Relaxed point defects in Li3AlGeSe5 (Pna21)

Each is one defect in a periodic cell, named by the atoms that it adds and removes. Nearby atoms may have rearranged, and its site needn't be the most stable one. Unless it was free, the lattice is the bulk crystal's, which may come from another functional.

Li in place of one Ge atom (Al8Ge7Li25Se40, charge -2, atomic moments summing to 0.6 μB), relaxed in r2SCAN:
80
Lattice="-6.9871 0 6.5403 -6.9871 0 -6.5403 0 -20.6629 0" pbc="T T T"
Se -9.324 -14.363 -4.153
Se -9.148 -2.193 -4.192
Se -5.826 -16.643 -4.128
Se -9.331 -6.123 -4.103
Se -5.81 -20.522 -3.974
Se -9.45 -18.558 -3.99
Se -5.635 -8.139 -4.04
Se -5.833 -4.223 -3.952
Se -5.982 -12.423 -3.933
Se -9.329 -10.452 -3.942
Ge -4.687 -18.617 -3.331
Li -8.245 -16.487 -3.252
Li -4.758 -14.469 -3.26
Ge -8.207 -12.351 -3.335
Al -8.141 -4.225 -3.344
Li -4.592 -2.051 -3.295
Li -8.234 -20.656 -3.22
Li -7.976 -8.283 -3.211
Al -4.693 -6.251 -3.188
Li -4.779 -10.255 -3.115
Se -11.565 -6.08 -0.963
Se -11.784 -18.492 -0.902
Se -4.799 -18.491 -0.893
Se -8.399 -12.48 -0.899
Se -1.368 -12.52 -0.933
Se -12.078 -10.237 -0.875
Se -8.111 -3.989 -0.906
Se -1.096 -4.045 -0.882
Se -4.545 -6.291 -0.77
Se -4.469 -2.112 -0.764
Se -1.113 -16.481 -0.699
Se -8.094 -16.447 -0.709
Se -4.619 -14.551 -0.723
Se -11.614 -14.547 -0.701
Se -8.026 -8.143 -0.678
Se -11.472 -2.007 -0.74
Se -1.162 -0.166 -0.726
Se -8.128 -0.119 -0.712
Se -4.718 -10.195 -0.621
Li -9.623 -10.19 -0.191
Li -5.988 -12.271 -0.051
Li -1.969 -6.527 -0.117
Ge -9.258 -2.051 -0.087
Ge -2.261 -2.113 -0.082
Li -9.357 -18.676 0.004
Li -2.371 -18.711 0.013
Al -12.781 -16.496 -0.019
Al -5.793 -16.487 -0.012
Al -9.309 -14.49 0.004
Al -2.311 -14.495 -0.036
Li -2.284 -10.245 0.041
Ge -5.8 -8.224 -0.02
Li -9.305 -6.101 0.007
Li -5.702 -4.176 -0.046
Li -12.621 -4.124 0.013
Li -5.717 -0.077 0.023
Li -12.928 -12.282 0.056
Li -12.607 -8.029 0.055
Li -12.743 -0.019 0.058
Se -9.159 -2.173 2.348
Se -5.803 -16.631 2.418
Se -9.343 -14.437 2.418
Se -6.048 -12.523 2.45
Se -9.435 -10.579 2.408
Se -5.674 -8.088 2.375
Se -5.797 -20.523 2.539
Se -9.46 -18.566 2.545
Se -5.875 -4.164 2.455
Se -9.375 -6.099 2.577
Ge -4.68 -18.621 3.198
Ge -8.242 -12.386 3.157
Li -8.153 -8.416 3.203
Al -8.138 -4.195 3.222
Li -8.221 -20.656 3.306
Li -8.218 -16.528 3.303
Li -4.738 -14.44 3.303
Li -4.823 -10.4 3.263
Al -4.625 -6.089 3.283
Li -4.597 -2.06 3.261
Se -7.798 -8.596 5.612

Al in place of one Se atom (Al9Ge8Li24Se39, charge +1), loosely relaxed in r2SCAN:
80
Lattice="-6.9871 0 6.5403 -6.9871 0 -6.5403 0 -20.6629 0" pbc="T T T"
Al -6.68 -18.792 -5.051
Se -8.844 -18.606 -4.204
Se -5.688 -8.211 -4.179
Se -9.168 -2.263 -4.161
Se -5.785 -16.415 -4.088
Se -9.374 -14.34 -4.147
Se -6.023 -12.411 -4.1
Se -9.346 -10.469 -3.998
Se -9.389 -6.18 -3.968
Se -5.907 -4.309 -3.995
Ge -8.212 -12.37 -3.372
Ge -4.801 -18.698 -3.338
Li -8.092 -8.39 -3.258
Al -4.692 -6.25 -3.269
Al -8.187 -4.264 -3.257
Li -8.182 -16.385 -3.218
Li -4.695 -14.266 -3.193
Li -4.753 -10.406 -3.241
Li -4.453 -2.417 -3.21
Li -8.563 -0.106 -3.076
Se -4.926 -18.522 -0.895
Se -8.256 -12.491 -0.937
Se -1.38 -12.448 -0.933
Se -11.626 -6.329 -0.857
Se -4.65 -6.302 -0.854
Se -1.171 -4.036 -0.864
Se -11.554 -14.463 -0.823
Se -8.069 -4.031 -0.838
Se -8.188 -16.478 -0.687
Se -1.105 -16.325 -0.747
Se -4.665 -14.54 -0.704
Se -11.643 -10.192 -0.74
Se -4.66 -10.169 -0.738
Se -8.004 -8.202 -0.741
Se -1.002 -8.197 -0.749
Se -4.454 -1.972 -0.748
Se -8.205 -0.112 -0.654
Se -11.463 -2.25 -0.643
Se -1.02 -0.127 -0.543
Se -12.13 -18.509 -0.42
Li -2.426 -18.578 -0.253
Li -12.919 -12.283 -0.086
Ge -12.772 -8.307 -0.076
Ge -5.802 -8.286 -0.071
Al -5.872 -16.494 -0.016
Al -12.819 -16.231 0.043
Al -9.279 -14.452 -0.035
Al -2.366 -14.426 -0.023
Li -5.869 -12.287 0.02
Li -9.226 -10.288 0.004
Li -2.26 -10.236 0.043
Li -9.218 -6.18 0.024
Li -2.253 -6.206 0.043
Li -12.754 -4.268 0.031
Li -5.641 -4.104 0.006
Ge -9.243 -2.094 -0.041
Ge -2.242 -2.057 -0.043
Li -9.475 -18.654 0.221
Li -5.799 -0.014 0.221
Se -5.819 -16.697 2.36
Se -9.334 -14.348 2.382
Se -5.704 -8.191 2.362
Se -9.11 -2.176 2.392
Se -6.002 -12.415 2.54
Se -9.349 -10.471 2.508
Se -5.883 -4.266 2.543
Se -9.387 -6.144 2.554
Se -5.612 -20.563 2.727
Se -9.513 -18.627 2.722
Li -8.222 -16.5 3.231
Li -4.828 -14.505 3.169
Ge -8.214 -12.357 3.174
Al -8.172 -4.22 3.244
Li -4.753 -10.378 3.307
Li -8.111 -8.381 3.267
Al -4.704 -6.226 3.267
Li -4.567 -2.188 3.3
Li -8.114 -20.625 3.359
Ge -4.457 -18.533 3.382
Li -5.644 -0.207 5.224

Al in place of one Se atom (Al9Ge8Li24Se39, charge +3), loosely relaxed in r2SCAN:
80
Lattice="-6.9871 0 6.5403 -6.9871 0 -6.5403 0 -20.6629 0" pbc="T T T"
Se -6.194 -17.343 -4.446
Se -9.356 -14.367 -4.116
Se -5.61 -8.186 -4.139
Se -9.137 -2.169 -4.09
Se -6.008 -12.473 -3.969
Se -9.325 -10.467 -3.999
Se -9.357 -6.131 -3.995
Se -5.874 -4.273 -3.921
Se -9.331 -18.443 -3.666
Ge -4.956 -19.364 -3.282
Li -4.709 -14.402 -3.261
Ge -8.214 -12.338 -3.324
Li -8.042 -8.357 -3.253
Li -4.452 -2.301 -3.329
Li -4.749 -10.404 -3.178
Al -4.652 -6.219 -3.197
Al -8.155 -4.257 -3.231
Li -8.105 -16.22 -3.055
Li -8.359 -0.07 -3.039
Li -2.567 -18.601 -1.604
Li -12.681 -0.105 -1.137
Se -11.678 -18.468 -0.975
Se -1.263 -12.576 -0.886
Se -8.34 -12.485 -0.889
Se -4.886 -18.556 -0.828
Se -11.576 -6.306 -0.837
Se -4.607 -6.274 -0.793
Se -8.114 -4.043 -0.804
Se -0.993 -3.741 -0.817
Se -4.411 -1.917 -0.793
Se -1.144 -16.537 -0.737
Se -4.641 -14.561 -0.747
Se -11.627 -10.172 -0.712
Se -4.628 -10.157 -0.688
Se -7.953 -8.185 -0.721
Se -0.972 -8.158 -0.677
Se -8.105 -16.471 -0.584
Se -11.6 -14.498 -0.605
Se -8.036 -0.156 -0.634
Se -11.446 -2.117 -0.48
Se -1.112 -20.414 -0.436
Al -12.695 -16.489 -0.146
Li -9.278 -18.725 0.039
Al -5.78 -16.507 -0.024
Al -2.401 -14.423 0.034
Li -5.921 -12.22 -0.001
Li -2.205 -10.256 0.023
Ge -12.735 -8.269 -0.035
Ge -5.757 -8.264 -0.016
Li -2.161 -6.077 0.005
Li -5.659 -4.095 0.014
Ge -9.186 -2.075 0
Al -9.258 -14.458 0.05
Li -12.877 -12.194 0.08
Li -9.225 -10.221 0.076
Li -9.197 -6.22 0.127
Li -12.604 -4.245 0.129
Ge -2.285 -1.969 0.069
Li -5.698 -0.042 0.238
Al -1.104 -18.383 0.903
Se -5.768 -16.62 2.422
Se -5.681 -8.175 2.411
Se -9.05 -2.134 2.419
Se -9.72 -18.677 2.533
Se -9.316 -14.404 2.454
Se -5.976 -12.496 2.525
Se -9.321 -10.519 2.593
Se -5.828 -4.225 2.578
Se -5.637 -20.64 2.74
Se -9.33 -6.084 2.665
Li -8.285 -16.631 2.972
Li -8.139 -20.54 3.052
Ge -4.703 -18.574 3.177
Ge -8.168 -12.391 3.214
Li -4.749 -10.394 3.322
Li -8.081 -8.373 3.34
Al -4.657 -6.214 3.289
Al -8.107 -4.159 3.289
Li -4.725 -14.425 3.388
Li -4.502 -2.277 3.514

Al in place of one Se atom (Al9Ge8Li24Se39, charge -1), loosely relaxed in r2SCAN:
80
Lattice="-6.9871 0 6.5403 -6.9871 0 -6.5403 0 -20.6629 0" pbc="T T T"
Se -8.565 -18.801 -4.262
Se -9.247 -14.422 -4.064
Se -5.688 -16.273 -4.015
Se -5.922 -12.391 -3.989
Se -5.661 -8.267 -4.04
Se -9.295 -10.546 -3.936
Se -6.062 -4.456 -3.929
Se -9.449 -6.279 -3.817
Se -9.261 -2.419 -3.793
Ge -4.959 -18.683 -3.685
Li -4.608 -2.39 -3.561
Li -8.024 -16.563 -3.254
Ge -8.122 -12.42 -3.289
Li -8.099 -8.416 -3.177
Li -4.545 -14.284 -3.145
Li -4.687 -10.403 -3.096
Al -4.74 -6.236 -3.13
Al -8.291 -4.326 -3.004
Li -8.235 -0.326 -3.04
Li -2.662 -18.453 -1.724
Se -4.811 -2.042 -1.134
Se -4.991 -18.551 -1.047
Se -8.204 -12.486 -0.852
Se -11.46 -14.47 -0.759
Se -1.259 -12.544 -0.843
Se -1.338 -3.836 -0.782
Se -8.062 -16.448 -0.703
Se -0.989 -16.391 -0.747
Se -11.66 -10.154 -0.657
Se -11.714 -6.293 -0.725
Se -4.7 -6.273 -0.702
Se -4.569 -14.54 -0.649
Se -4.66 -10.151 -0.604
Se -8.021 -8.231 -0.644
Se -1.058 -8.188 -0.554
Se -8.228 -4.16 -0.593
Se -8.282 -0.128 -0.567
Se -12.169 -18.512 -0.371
Se -11.648 -2.078 -0.317
Li -9.481 -18.613 0.007
Al -5.725 -16.584 -0.024
Al -9.183 -14.492 0.018
Li -12.805 -12.315 0.024
Ge -2.661 -1.698 0.025
Li -5.771 -0.087 0.019
Al -2.313 -14.5 0.067
Li -5.809 -12.314 0.102
Li -9.244 -10.301 0.111
Li -2.228 -10.314 0.099
Ge -12.808 -8.277 0.067
Ge -5.819 -8.255 0.061
Li -12.978 -4.205 0.073
Li -5.757 -3.973 0.087
Ge -9.34 -2.118 0.063
Al -0.548 -18.812 0.206
Al -12.679 -16.257 0.188
Li -9.334 -6.273 0.208
Li -2.227 -6.028 0.167
Se -5.492 -16.776 2.338
Se -9.526 -18.278 2.42
Se -5.326 -20.647 2.542
Se -9.174 -14.392 2.451
Se -5.781 -8.202 2.493
Se -9.114 -2.136 2.456
Li -7.946 -20.329 2.582
Se -5.89 -12.426 2.629
Se -9.28 -10.511 2.632
Se -9.437 -6.129 2.716
Se -5.932 -4.269 2.677
Li -7.886 -16.54 3.101
Li -4.713 -14.554 3.225
Ge -4.096 -18.705 3.296
Ge -8.109 -12.4 3.25
Li -4.707 -10.342 3.383
Li -8.178 -8.319 3.449
Al -4.751 -6.219 3.378
Al -8.231 -4.162 3.433
Li -4.562 -2.274 3.608
Li -5.761 -0.112 5.016
Se -8.189 -20.396 5.221

Al in place of one Se atom (Al9Ge8Li24Se39, charge -3), loosely relaxed in r2SCAN:
80
Lattice="-6.9871 0 6.5403 -6.9871 0 -6.5403 0 -20.6629 0" pbc="T T T"
Al -7.592 -13.91 -4.572
Se -5.843 -15.514 -4.406
Se -9.53 -15.171 -4.159
Se -5.66 -8.069 -4.177
Se -9.278 -2.192 -4.033
Se -9.528 -18.838 -3.894
Se -9.437 -6.028 -3.939
Se -5.933 -4.178 -3.859
Se -5.86 -0.151 -3.841
Se -8.902 -10.331 -3.693
Li -7.815 -16.953 -3.331
Ge -5.251 -18.553 -3.23
Li -4.346 -13.819 -3.233
Li -8.018 -8.089 -3.225
Al -4.684 -6.106 -3.171
Al -8.23 -4.142 -3.157
Li -4.631 -2.066 -3.058
Li -8.184 -0.121 -3.056
Ge -7.436 -12.091 -2.973
Se -5.187 -11.47 -2.541
Se -11.418 -14.487 -1.103
Se -1.072 -16.662 -0.896
Se -8.058 -16.542 -0.776
Se -4.638 -14.826 -0.835
Se -7.904 -7.848 -0.8
Se -4.61 -6.334 -0.821
Se -11.73 -6.186 -0.793
Se -1.195 -4.033 -0.752
Se -4.807 -18.74 -0.672
Se -11.792 -18.353 -0.746
Se -8.15 -12.473 -0.707
Se -1.107 -8.282 -0.676
Se -8.209 -3.999 -0.736
Se -1.216 -0.207 -0.654
Se -11.768 -10.195 -0.586
Se -11.544 -2.064 -0.622
Li -9.125 -10.042 -0.541
Se -4.582 -2.169 -0.546
Se -8.196 -0.112 -0.538
Al -12.791 -16.197 -0.17
Se -1.093 -12.953 -0.178
Al -9.203 -14.523 -0.109
Li -5.662 -12.502 -0.131
Ge -5.722 -8.559 -0.115
Ge -12.842 -8.185 -0.052
Al -5.801 -16.745 0.035
Al -2.446 -14.953 0.026
Li -2.423 -18.756 0.106
Li -2.297 -6.189 0.065
Li -9.334 -6.12 0.113
Li -5.764 -4.295 0.095
Ge -2.359 -2.067 0.071
Ge -9.337 -2.011 0.07
Li -12.783 -20.634 0.238
Li -9.419 -18.593 0.182
Li -12.792 -4.053 0.172
Li -5.809 -0.102 0.333
Li -1.689 -10.548 0.4
Li -11.291 -10.281 2.035
Se -8.884 -10.105 1.989
Se -9.11 -14.195 2.234
Se -5.672 -12.179 2.375
Se -5.943 -16.691 2.452
Se -5.646 -8.096 2.491
Se -9.232 -2.117 2.513
Se -9.891 -18.493 2.605
Se -9.387 -6.026 2.61
Se -5.921 -4.133 2.654
Se -5.972 -20.514 2.821
Li -4.802 -14.425 2.925
Li -8.491 -16.518 3.121
Ge -8.054 -11.986 3.182
Ge -4.746 -18.603 3.348
Li -4.441 -10.213 3.32
Li -8.039 -8.2 3.298
Al -4.749 -6.122 3.313
Li -8.483 -20.392 3.361
Al -8.209 -4.102 3.359
Li -4.682 -1.937 3.399
Li -5.909 -12.404 4.991

Al in place of one Se atom (Al9Ge8Li24Se39, charge +2, atomic moments summing to 0.6 μB), loosely relaxed in r2SCAN:
80
Lattice="-6.9871 0 6.5403 -6.9871 0 -6.5403 0 -20.6629 0" pbc="T T T"
Se -6.101 -17.129 -4.403
Se -5.638 -8.236 -4.164
Se -9.355 -14.336 -4.111
Se -9.254 -2.294 -4.107
Se -5.993 -12.498 -3.963
Se -9.319 -10.465 -3.977
Se -9.362 -6.206 -3.956
Se -5.924 -4.337 -3.969
Se -9.253 -18.4 -3.649
Ge -4.939 -19.271 -3.297
Li -4.767 -14.512 -3.286
Ge -8.196 -12.335 -3.311
Li -8.042 -8.363 -3.252
Li -4.429 -2.414 -3.347
Li -4.743 -10.421 -3.181
Al -4.681 -6.251 -3.242
Al -8.204 -4.262 -3.237
Li -8.418 -0.181 -3.14
Li -8.122 -16.193 -3.016
Li -2.523 -18.55 -1.515
Li -12.65 -20.658 -1.069
Se -11.592 -18.358 -0.956
Se -8.29 -12.461 -0.874
Se -1.275 -12.485 -0.872
Se -1.109 -4.063 -0.865
Se -4.511 -1.988 -0.866
Se -4.89 -18.539 -0.82
Se -4.608 -14.539 -0.754
Se -11.601 -6.33 -0.849
Se -4.623 -6.305 -0.828
Se -8.144 -4.067 -0.807
Se -1.091 -16.39 -0.743
Se -11.625 -10.19 -0.727
Se -4.631 -10.176 -0.696
Se -7.967 -8.215 -0.736
Se -0.982 -8.219 -0.721
Se -8.09 -0.169 -0.691
Se -11.555 -14.406 -0.628
Se -8.077 -16.425 -0.541
Se -11.488 -2.093 -0.412
Se -1.032 -20.219 -0.315
Al -12.651 -16.393 -0.146
Ge -12.751 -8.292 -0.057
Al -5.741 -16.487 -0.009
Al -2.366 -14.37 0.032
Li -5.884 -12.246 0.003
Ge -5.771 -8.277 -0.043
Li -12.717 -4.26 0.05
Li -5.676 -4.101 -0.015
Ge -9.205 -2.088 0.013
Ge -2.298 -2.063 -0.049
Li -9.227 -18.72 0.092
Al -9.233 -14.418 0.075
Li -12.883 -12.182 0.09
Li -9.233 -10.23 0.059
Li -2.236 -10.241 0.058
Li -9.22 -6.229 0.054
Li -2.212 -6.204 0.054
Li -5.725 -0.094 0.204
Al -0.988 -18.242 0.917
Se -5.717 -16.581 2.434
Se -5.7 -8.203 2.383
Se -8.999 -2.161 2.436
Se -9.331 -14.378 2.478
Se -5.999 -12.485 2.524
Se -9.652 -18.673 2.595
Se -9.335 -10.499 2.567
Se -9.38 -6.136 2.566
Se -5.834 -4.272 2.551
Se -5.603 -20.574 2.758
Li -8.241 -16.602 2.978
Ge -4.628 -18.531 3.196
Ge -8.188 -12.36 3.228
Li -8.11 -20.554 3.28
Li -4.756 -10.397 3.314
Li -8.107 -8.344 3.296
Al -4.668 -6.243 3.272
Al -8.116 -4.253 3.283
Li -4.716 -14.39 3.384
Li -4.545 -2.304 3.57

Al in place of one Se atom (Al9Ge8Li24Se39, charge -2, atomic moments summing to 0.6 μB), loosely relaxed in r2SCAN:
80
Lattice="-6.9871 0 6.5403 -6.9871 0 -6.5403 0 -20.6629 0" pbc="T T T"
Al -7.565 -13.886 -4.63
Se -5.934 -15.613 -4.419
Se -5.684 -8.021 -4.17
Se -9.272 -2.184 -4.056
Se -5.931 -20.606 -3.894
Se -9.52 -18.821 -3.901
Se -9.41 -6.059 -3.912
Se -5.926 -4.135 -3.858
Se -8.941 -10.374 -3.697
Li -7.992 -16.877 -3.354
Li -4.435 -13.816 -3.256
Ge -5.061 -18.488 -3.179
Al -4.688 -6.069 -3.163
Al -8.226 -4.137 -3.169
Li -8.034 -8.128 -3.131
Li -4.677 -1.938 -3.108
Ge -7.417 -12.083 -3.005
Li -8.227 -0.109 -3.034
Se -5.198 -11.451 -2.502
Se -11.421 -14.507 -1.054
Se -1.075 -16.702 -0.914
Se -11.774 -18.367 -0.781
Se -8.054 -16.561 -0.791
Se -4.639 -14.794 -0.842
Se -8.152 -12.529 -0.754
Se -4.664 -6.328 -0.813
Se -11.742 -6.186 -0.783
Se -1.207 -4.04 -0.752
Se -1.125 -8.276 -0.668
Se -7.946 -7.991 -0.676
Se -8.23 -4.009 -0.742
Se -1.207 -0.223 -0.685
Se -4.773 -18.724 -0.647
Li -9.176 -10.158 -0.562
Se -4.58 -2.141 -0.581
Se -11.54 -2.034 -0.612
Se -11.783 -10.183 -0.523
Se -8.167 -0.138 -0.541
Se -1.032 -12.953 -0.289
Al -12.802 -16.246 -0.183
Al -2.422 -14.941 -0.061
Al -9.2 -14.558 -0.129
Li -5.673 -12.482 -0.105
Ge -5.688 -8.575 -0.075
Al -5.793 -16.724 0.017
Ge -12.874 -8.156 -0.031
Ge -2.362 -2.069 0.047
Li -2.372 -18.781 0.116
Li -9.397 -18.637 0.123
Li -2.332 -6.186 0.074
Li -9.329 -6.143 0.105
Li -5.779 -4.251 0.084
Ge -9.336 -2.021 0.075
Li -12.785 -20.602 0.178
Li -12.796 -4.039 0.161
Li -5.8 -0.123 0.345
Li -1.594 -10.538 0.409
Li -11.318 -10.23 2.067
Se -8.874 -10.139 2.056
Se -9.158 -14.233 2.241
Se -2.568 -15.074 2.298
Se -5.928 -16.7 2.426
Se -5.706 -12.223 2.488
Se -5.619 -8.099 2.517
Se -9.237 -2.118 2.507
Se -9.769 -18.478 2.572
Se -9.394 -6.031 2.621
Se -5.923 -4.136 2.639
Se -5.96 -20.512 2.824
Li -4.833 -14.473 2.984
Li -8.404 -16.514 3.128
Ge -8.078 -12.087 3.092
Ge -4.735 -18.614 3.33
Li -8.013 -8.171 3.318
Al -4.732 -6.11 3.319
Li -8.449 -20.441 3.353
Li -4.458 -10.181 3.4
Al -8.212 -4.104 3.359
Li -4.675 -1.952 3.404
Li -5.8 -12.391 5.086

Al in place of one Li atom (Al9Ge8Li23Se40, charge +2), relaxed in r2SCAN:
80
Lattice="-6.9871 0 6.5403 -6.9871 0 -6.5403 0 -20.6629 0" pbc="T T T"
Se -5.698 -8.157 -4.191
Se -9.175 -2.17 -4.181
Se -5.778 -20.521 -4.085
Se -5.845 -16.619 -4.107
Se -9.29 -14.385 -4.149
Se -9.455 -18.584 -3.988
Se -5.959 -12.458 -4.036
Se -9.312 -10.508 -4.016
Se -9.407 -6.128 -3.997
Se -5.923 -4.203 -3.961
Ge -4.634 -18.517 -3.362
Ge -8.164 -12.388 -3.363
Li -8.253 -20.65 -3.264
Li -4.736 -10.379 -3.256
Li -8.108 -8.383 -3.279
Al -4.723 -6.185 -3.276
Al -8.223 -4.207 -3.297
Li -4.611 -2.095 -3.299
Li -8.273 -16.488 -3.22
Li -4.701 -14.431 -3.247
Se -4.791 -18.542 -0.958
Se -11.785 -18.578 -0.865
Se -8.291 -12.506 -0.926
Se -1.281 -12.507 -0.923
Se -11.682 -6.262 -0.882
Se -4.707 -6.251 -0.864
Se -8.295 -3.995 -0.854
Se -1.141 -4.041 -0.875
Se -8.023 -8.196 -0.755
Se -1.037 -8.201 -0.75
Se -4.423 -2.008 -0.781
Se -8.135 -0.099 -0.755
Se -8.048 -16.465 -0.711
Se -1.079 -16.47 -0.722
Se -11.535 -14.637 -0.748
Se -4.565 -14.56 -0.72
Se -11.652 -10.142 -0.748
Se -4.666 -10.138 -0.749
Se -11.573 -1.941 -0.703
Se -1.055 -0.12 -0.692
Ge -12.805 -8.265 -0.086
Ge -5.818 -8.262 -0.083
Li -9.285 -18.614 -0.001
Li -2.371 -18.577 0.008
Al -12.793 -16.476 0.018
Al -5.751 -16.495 -0.049
Al -9.238 -14.494 -0.014
Al -2.263 -14.479 -0.019
Li -12.83 -12.309 -0.031
Li -5.869 -12.277 -0.01
Li -9.238 -10.278 0.018
Li -2.25 -10.287 0.017
Li -9.299 -6.232 0.031
Li -2.301 -6.213 0.008
Li -5.775 -4.092 -0.034
Ge -2.249 -2.126 -0.041
Ge -9.247 -1.973 -0.032
Al -12.742 -20.638 0.058
Li -12.745 -4.168 0.056
Li -5.738 -0.041 0.054
Se -5.795 -16.686 2.399
Se -9.298 -14.381 2.396
Se -5.705 -8.16 2.351
Se -9.191 -2.138 2.371
Se -9.427 -18.548 2.522
Se -5.953 -12.472 2.52
Se -9.307 -10.507 2.526
Se -5.905 -4.195 2.525
Se -5.83 -20.581 2.551
Se -9.41 -6.116 2.555
Ge -4.693 -18.672 3.112
Ge -8.161 -12.389 3.182
Al -4.726 -6.181 3.241
Al -8.198 -4.194 3.211
Li -4.639 -2.05 3.205
Li -8.22 -20.609 3.283
Li -8.202 -16.471 3.282
Li -4.706 -14.481 3.26
Li -4.739 -10.382 3.286
Li -8.111 -8.379 3.265

Al in place of one Li atom (Al9Ge8Li23Se40, charge +1, atomic moments summing to 0.6 μB), loosely relaxed in r2SCAN:
80
Lattice="-6.9871 0 6.5403 -6.9871 0 -6.5403 0 -20.6629 0" pbc="T T T"
Se -5.694 -8.159 -4.195
Se -9.19 -2.193 -4.165
Se -5.812 -20.589 -4.104
Se -5.845 -16.588 -4.12
Se -9.299 -14.374 -4.148
Se -9.416 -18.582 -4.007
Se -5.959 -12.442 -4.033
Se -9.311 -10.497 -4.011
Se -9.407 -6.141 -3.999
Se -5.914 -4.216 -3.977
Ge -8.168 -12.391 -3.365
Li -8.255 -20.659 -3.27
Ge -4.627 -18.54 -3.337
Li -4.717 -14.443 -3.25
Li -4.733 -10.375 -3.254
Li -8.107 -8.374 -3.278
Al -4.718 -6.182 -3.279
Al -8.214 -4.212 -3.293
Li -4.603 -2.091 -3.306
Li -8.254 -16.499 -3.242
Se -4.774 -18.518 -0.865
Se -8.296 -12.507 -0.93
Se -1.285 -12.504 -0.927
Se -11.679 -6.263 -0.877
Se -4.699 -6.256 -0.861
Se -8.27 -4.021 -0.875
Se -1.143 -4.049 -0.883
Se -11.814 -18.593 -0.818
Se -8.024 -8.205 -0.751
Se -4.439 -2.014 -0.788
Se -8.135 -0.086 -0.765
Se -8.048 -16.455 -0.726
Se -1.078 -16.452 -0.738
Se -11.535 -14.636 -0.747
Se -4.565 -14.549 -0.721
Se -11.653 -10.151 -0.745
Se -4.668 -10.149 -0.744
Se -1.039 -8.208 -0.745
Se -11.59 -1.929 -0.706
Se -1.092 -0.095 -0.701
Ge -12.802 -8.267 -0.09
Ge -5.815 -8.263 -0.088
Li -9.302 -18.616 0.002
Li -2.371 -18.557 0.024
Al -12.796 -16.489 0.043
Al -5.752 -16.495 -0.018
Al -9.242 -14.509 -0.02
Al -2.269 -14.488 -0.024
Li -12.829 -12.334 -0.034
Li -5.87 -12.3 -0.012
Li -9.238 -10.289 0.02
Li -2.251 -10.295 0.021
Li -9.285 -6.216 0.027
Li -2.289 -6.198 0.006
Li -12.745 -4.134 0.036
Li -5.777 -4.078 -0.042
Ge -2.257 -2.111 -0.04
Ge -9.245 -1.968 -0.039
Li -5.739 -0.025 0.049
Al -12.785 -20.651 0.083
Se -5.705 -8.161 2.346
Se -5.798 -16.649 2.393
Se -9.305 -14.373 2.398
Se -9.179 -2.146 2.392
Se -5.821 -20.592 2.522
Se -9.394 -18.548 2.502
Se -5.953 -12.461 2.523
Se -9.304 -10.497 2.529
Se -5.897 -4.206 2.523
Se -9.407 -6.12 2.555
Ge -4.674 -18.667 3.112
Ge -8.164 -12.393 3.179
Al -4.721 -6.179 3.24
Al -8.194 -4.184 3.219
Li -4.65 -2.034 3.221
Li -8.198 -20.599 3.272
Li -8.197 -16.488 3.264
Li -4.716 -14.49 3.263
Li -4.738 -10.378 3.286
Li -8.113 -8.365 3.266

Ge in place of one Se atom (Al8Ge9Li24Se39, charge -2), loosely relaxed in r2SCAN:
80
Lattice="-6.9871 0 6.5403 -6.9871 0 -6.5403 0 -20.6629 0" pbc="T T T"
Ge -6.96 -20.299 -5.425
Se -8.656 -18.853 -4.246
Se -9.301 -14.381 -4.05
Se -5.639 -8.248 -4.137
Se -5.946 -4.441 -4.074
Se -5.961 -12.406 -3.982
Li -4.765 -2.156 -4.018
Se -5.696 -16.38 -3.925
Se -9.289 -10.493 -3.915
Se -9.384 -6.071 -3.931
Se -8.856 -2.054 -3.786
Ge -4.833 -18.729 -3.424
Ge -8.165 -12.418 -3.275
Li -8.09 -8.294 -3.284
Al -4.65 -6.23 -3.268
Li -8.061 -16.603 -3.239
Li -4.685 -10.408 -3.17
Li -4.628 -14.337 -3.112
Al -8.15 -4.117 -3.143
Li -7.485 -0.226 -2.726
Se -4.983 -1.702 -1.568
Se -1.344 -3.954 -0.957
Se -1.348 -0.07 -0.988
Se -4.847 -18.475 -0.854
Se -11.687 -6.302 -0.857
Se -8.302 -12.534 -0.841
Se -1.333 -12.444 -0.846
Se -4.669 -6.234 -0.835
Se -1.104 -16.308 -0.688
Se -11.563 -14.676 -0.667
Se -11.671 -10.199 -0.707
Se -4.678 -10.139 -0.661
Se -8.011 -8.209 -0.738
Se -8.165 -4.092 -0.721
Se -8.102 -16.503 -0.639
Se -4.639 -14.481 -0.597
Se -1.039 -8.21 -0.641
Se -11.569 -2.129 -0.474
Se -8.317 -20.657 -0.409
Se -12.274 -18.72 -0.289
Li -2.38 -18.534 -0.208
Li -5.691 -3.75 -0.233
Ge -2.889 -1.924 -0.152
Li -12.972 -4.214 -0.071
Al -9.279 -14.568 0.045
Li -12.84 -12.424 -0.001
Li -9.241 -10.295 0.042
Ge -12.783 -8.29 -0.032
Ge -5.806 -8.21 -0.048
Li -9.296 -6.209 0.046
Li -2.207 -6.076 0.046
Ge -9.274 -2.066 0.004
Li -5.795 -20.642 0.057
Al -5.767 -16.544 0.079
Al -2.343 -14.445 0.054
Li -5.885 -12.3 0.115
Li -2.267 -10.269 0.121
Li -9.694 -18.592 0.249
Al -12.884 -16.493 0.279
Se -5.558 -16.787 2.43
Se -5.694 -8.133 2.385
Se -9.166 -2.218 2.39
Se -9.236 -14.392 2.484
Se -5.851 -4.18 2.503
Se -9.272 -10.489 2.567
Se -9.351 -6.198 2.553
Se -5.408 -0.023 2.559
Li -8.024 -20.491 2.744
Se -9.471 -18.428 2.68
Se -5.924 -12.449 2.652
Al -4.693 -6.122 3.242
Li -7.975 -16.563 3.286
Li -4.763 -14.59 3.326
Ge -8.155 -12.399 3.254
Li -4.724 -10.346 3.322
Al -8.163 -4.209 3.266
Ge -4.113 -18.773 3.373
Li -8.1 -8.351 3.359
Li -4.29 -2.153 3.416
Li -5.883 -0.209 4.964
